Relaxed structures: P-6m2 WC(10-10) on P6/mmm LaGa2(10-12)

9 cells of WC(10-10) on 2 of LaGa2(10-12), with [0001] along [1-210]; the film is strained by +0.8% and −0.7% in the plane and +0.0% along its normal. The learned potential PET-MAD placed the film on the substrate, for up to three pairs of terminations. DFT then relaxed up to 6 Å on each side of the interface, with the rest of the substrate held and the rest of the film rigid, and the same atoms of each slab alone.

The interface (45 C, 28 Ga, 14 La and 45 W atoms), relaxed in r2SCAN+rVV10:
132
Lattice="8.5663 0 0 0 8.6544 0 0 0 38.4" pbc="T T F"
Ga 2.138 8.523 7.093
Ga 6.421 8.523 7.093
Ga 4.279 1.042 7.64
Ga 8.562 1.042 7.64
La 4.281 6.599 7.809
La 8.564 6.599 7.809
Ga 4.28 3.385 8.643
Ga 8.563 3.385 8.643
Ga 2.138 4.506 9.237
Ga 6.421 4.506 9.237
La 2.144 1.42 9.843
La 6.427 1.42 9.843
Ga 2.139 6.849 10.128
Ga 6.422 6.849 10.128
Ga 4.28 7.809 10.991
Ga 8.563 7.809 10.991
La 0.004 4.635 11.684
La 4.287 4.635 11.684
Ga 0 1.323 12.264
Ga 4.283 1.323 12.264
Ga 2.142 2.383 12.9
Ga 6.425 2.383 12.9
La 2.142 7.77 13.537
La 6.425 7.77 13.537
Ga 2.143 4.54 14.296
Ga 6.426 4.374 14.553
Ga 4.298 5.653 14.719
Ga 8.552 5.654 14.719
La 0.132 2.325 15.368
La 4.152 2.325 15.368
Ga 4.311 7.647 16.136
Ga 8.539 7.646 16.137
Ga 2.142 0.208 16.372
Ga 6.425 0.35 16.63
Ga 6.425 2.968 17.258
La 2.142 6.075 18.121
La 6.425 6.369 18.442
La 0.233 0.69 18.708
La 4.051 0.69 18.708
Ga 2.142 3.293 19.03
Ga 4.793 3.658 19.032
Ga 8.058 3.66 19.032
C 2.142 4.966 20.596
C 2.142 7.872 20.59
C 2.142 2.059 20.694
C 4.983 2.125 20.71
C 7.868 2.125 20.711
C 5.016 4.979 20.652
C 7.835 4.979 20.653
C 5.013 7.86 20.691
C 7.838 7.86 20.691
W 6.425 0.649 21.431
W 0.71 6.441 21.396
W 3.574 6.44 21.396
W 0.726 0.649 21.541
W 3.558 0.649 21.541
W 0.721 3.536 21.491
W 3.563 3.536 21.491
W 6.425 3.551 21.488
W 6.425 6.426 21.495
C 2.142 6.425 23.097
C 4.99 6.425 23.134
C 7.861 6.425 23.134
C 2.142 0.651 23.175
C 5.005 0.655 23.156
C 7.845 0.655 23.156
C 2.142 3.543 23.152
C 4.998 3.546 23.152
C 7.853 3.546 23.152
W 0.711 2.103 23.995
W 3.573 2.103 23.995
W 6.425 2.098 23.985
W 0.717 4.99 23.971
W 3.568 4.99 23.971
W 6.425 4.986 23.983
W 0.714 7.855 23.983
W 3.57 7.855 23.983
W 6.425 7.868 23.98
C 2.142 2.099 25.66
C 4.998 2.099 25.66
C 7.853 2.099 25.66
C 2.142 4.984 25.66
C 4.998 4.984 25.66
C 7.853 4.984 25.66
C 2.142 7.869 25.66
C 4.998 7.869 25.66
C 7.853 7.869 25.66
W 0.714 0.657 26.5
W 3.57 0.657 26.5
W 6.425 0.657 26.5
W 0.714 3.542 26.5
W 3.57 3.542 26.5
W 6.425 3.542 26.5
W 0.714 6.427 26.5
W 3.57 6.427 26.5
W 6.425 6.427 26.5
C 2.137 0.657 28.171
C 4.992 0.657 28.171
C 7.848 0.657 28.171
C 2.137 3.542 28.171
C 4.992 3.542 28.171
C 7.848 3.542 28.171
C 2.137 6.426 28.171
C 4.992 6.426 28.171
C 7.848 6.426 28.171
W 0.713 2.099 29.028
W 3.568 2.099 29.028
W 6.424 2.099 29.028
W 0.713 4.984 29.028
W 3.568 4.984 29.028
W 6.424 4.984 29.028
W 0.713 7.869 29.028
W 3.568 7.869 29.028
W 6.424 7.869 29.028
C 2.139 2.099 30.732
C 4.994 2.099 30.732
C 7.85 2.099 30.732
C 2.139 4.984 30.732
C 4.994 4.984 30.732
C 7.85 4.984 30.732
C 2.139 7.868 30.732
C 4.994 7.868 30.732
C 7.85 7.868 30.732
W 0.712 0.656 31.459
W 3.568 0.656 31.459
W 6.423 0.656 31.459
W 0.712 3.541 31.459
W 3.568 3.541 31.459
W 6.423 3.541 31.459
W 0.712 6.426 31.459
W 3.568 6.426 31.459
W 6.423 6.426 31.459

The strained slab of P-6m2 WC(10-10) alone (45 C and 45 W atoms), relaxed in r2SCAN+rVV10:
90
Lattice="8.5663 0 0 0 8.6544 0 0 0 24" pbc="T T F"
C 2.143 2.209 6.689
C 4.998 2.209 6.689
C 7.853 2.209 6.689
C 2.143 5.094 6.689
C 4.998 5.094 6.689
C 7.853 5.094 6.689
C 2.143 7.979 6.689
C 4.998 7.979 6.689
C 7.853 7.979 6.689
W 0.714 0.767 7.299
W 3.57 0.767 7.299
W 6.425 0.767 7.299
W 0.714 3.652 7.299
W 3.57 3.652 7.299
W 6.425 3.652 7.299
W 0.714 6.537 7.299
W 3.57 6.537 7.299
W 6.425 6.537 7.299
C 2.142 0.767 9.005
C 4.998 0.767 9.005
C 7.853 0.767 9.005
C 2.142 3.651 9.005
C 4.998 3.652 9.005
C 7.853 3.651 9.005
C 2.142 6.536 9.005
C 4.998 6.536 9.005
C 7.853 6.536 9.005
W 0.715 2.209 9.831
W 3.57 2.209 9.831
W 6.425 2.209 9.831
W 0.715 5.094 9.831
W 3.57 5.094 9.831
W 6.425 5.094 9.831
W 0.715 7.979 9.831
W 3.57 7.979 9.831
W 6.425 7.979 9.831
C 2.142 2.209 11.508
C 4.998 2.209 11.508
C 7.853 2.209 11.508
C 2.142 5.094 11.508
C 4.998 5.094 11.508
C 7.853 5.094 11.508
C 2.142 7.979 11.508
C 4.998 7.979 11.508
C 7.853 7.979 11.508
W 0.715 0.767 12.348
W 3.57 0.767 12.348
W 6.425 0.767 12.348
W 0.715 3.652 12.348
W 3.57 3.652 12.348
W 6.425 3.652 12.348
W 0.715 6.537 12.348
W 3.57 6.537 12.348
W 6.425 6.537 12.348
C 2.137 0.766 14.019
C 4.992 0.766 14.019
C 7.848 0.766 14.019
C 2.137 3.651 14.019
C 4.992 3.651 14.019
C 7.848 3.651 14.019
C 2.137 6.536 14.019
C 4.992 6.536 14.019
C 7.848 6.536 14.019
W 0.713 2.209 14.876
W 3.568 2.209 14.876
W 6.424 2.209 14.876
W 0.713 5.094 14.876
W 3.568 5.094 14.876
W 6.424 5.094 14.876
W 0.713 7.979 14.876
W 3.568 7.979 14.876
W 6.424 7.979 14.876
C 2.139 2.209 16.58
C 4.994 2.209 16.58
C 7.85 2.209 16.58
C 2.139 5.093 16.58
C 4.994 5.093 16.58
C 7.85 5.093 16.58
C 2.139 7.978 16.58
C 4.994 7.978 16.58
C 7.85 7.978 16.58
W 0.712 0.766 17.307
W 3.568 0.766 17.307
W 6.423 0.766 17.307
W 0.712 3.651 17.307
W 3.568 3.651 17.307
W 6.423 3.651 17.307
W 0.712 6.536 17.307
W 3.568 6.536 17.307
W 6.423 6.536 17.307

The interface (45 C, 28 Ga, 14 La and 45 W atoms), relaxed in r2SCAN+rVV10:
132
Lattice="8.5663 0 0 0 8.6544 0 0 0 38.4" pbc="T T F"
La 2.128 3.409 6.998
La 6.411 3.409 6.998
Ga 2.134 0.075 7.605
Ga 6.417 0.075 7.605
Ga 4.274 1.379 7.799
Ga 8.558 1.379 7.799
La 4.277 6.799 8.586
La 8.56 6.799 8.586
Ga 4.275 3.543 9.188
Ga 8.558 3.543 9.188
Ga 2.134 4.65 9.827
Ga 6.417 4.65 9.827
La 2.143 1.39 10.581
La 6.426 1.39 10.581
Ga 2.133 6.812 11.054
Ga 6.417 6.812 11.054
Ga 4.275 7.837 11.743
Ga 8.559 7.837 11.743
La 0 4.59 12.369
La 4.283 4.59 12.369
Ga 0 1.323 13.006
Ga 4.283 1.323 13.006
Ga 2.142 2.383 13.643
Ga 6.425 2.383 13.643
La 2.135 7.694 14.254
La 6.425 7.694 14.254
Ga 2.137 4.489 14.965
Ga 6.427 4.488 14.966
Ga 4.281 5.55 15.601
Ga 8.565 5.562 15.585
La 4.281 2.313 16.205
La 8.565 2.277 16.181
Ga 4.281 7.715 16.708
Ga 8.565 7.742 16.755
Ga 2.168 0.204 17.119
Ga 6.395 0.204 17.118
La 2.059 5.763 18.394
La 6.503 5.765 18.395
Ga 2.443 1.979 18.851
Ga 6.12 1.978 18.851
Ga 4.282 3.887 18.983
Ga 8.564 2.888 19.08
C 2.841 1.195 20.677
C 5.721 1.195 20.677
C 8.564 1.234 20.72
C 2.86 4.084 20.654
C 5.702 4.084 20.654
C 8.564 4.093 20.708
C 2.83 6.947 20.667
C 5.731 6.947 20.667
C 8.564 6.91 20.68
W 1.424 2.623 21.449
W 4.281 2.611 21.434
W 7.137 2.623 21.449
W 4.281 5.529 21.395
W 1.423 8.371 21.364
W 4.281 8.378 21.366
W 7.138 8.371 21.364
W 1.423 5.506 21.457
W 7.139 5.506 21.457
C 2.862 2.63 23.107
C 5.7 2.63 23.107
C 8.564 2.631 23.123
C 2.861 5.521 23.102
C 5.7 5.521 23.102
C 8.564 5.516 23.128
C 2.858 8.4 23.062
C 5.704 8.4 23.062
C 8.564 8.399 23.07
W 1.427 1.186 23.928
W 4.281 1.183 23.924
W 7.135 1.186 23.928
W 1.428 4.076 23.945
W 4.281 4.078 23.936
W 7.133 4.076 23.945
W 1.427 6.97 23.926
W 4.281 6.966 23.921
W 7.134 6.97 23.926
C 2.853 1.19 25.61
C 5.708 1.19 25.61
C 8.564 1.19 25.61
C 2.853 4.075 25.61
C 5.708 4.075 25.61
C 8.564 4.075 25.61
C 2.853 6.96 25.61
C 5.708 6.96 25.61
C 8.564 6.96 25.61
W 1.425 2.633 26.45
W 4.281 2.633 26.45
W 7.136 2.633 26.45
W 1.425 5.518 26.45
W 4.281 5.518 26.45
W 7.136 5.518 26.45
W 1.425 8.402 26.45
W 4.281 8.402 26.45
W 7.136 8.402 26.45
C 2.848 2.632 28.12
C 5.703 2.632 28.12
C 8.559 2.632 28.12
C 2.848 5.517 28.12
C 5.703 5.517 28.12
C 8.559 5.517 28.12
C 2.848 8.402 28.12
C 5.703 8.402 28.12
C 8.559 8.402 28.12
W 1.424 1.19 28.978
W 4.279 1.19 28.978
W 7.135 1.19 28.978
W 1.424 4.075 28.978
W 4.279 4.075 28.978
W 7.135 4.075 28.978
W 1.424 6.96 28.978
W 4.279 6.96 28.978
W 7.135 6.96 28.978
C 2.85 1.19 30.681
C 5.705 1.19 30.681
C 8.56 1.19 30.681
C 2.85 4.074 30.681
C 5.705 4.074 30.681
C 8.56 4.074 30.681
C 2.85 6.959 30.681
C 5.705 6.959 30.681
C 8.56 6.959 30.681
W 1.423 2.632 31.409
W 4.278 2.632 31.409
W 7.134 2.632 31.409
W 1.423 5.517 31.409
W 4.278 5.517 31.409
W 7.134 5.517 31.409
W 1.423 8.402 31.409
W 4.278 8.402 31.409
W 7.134 8.402 31.409
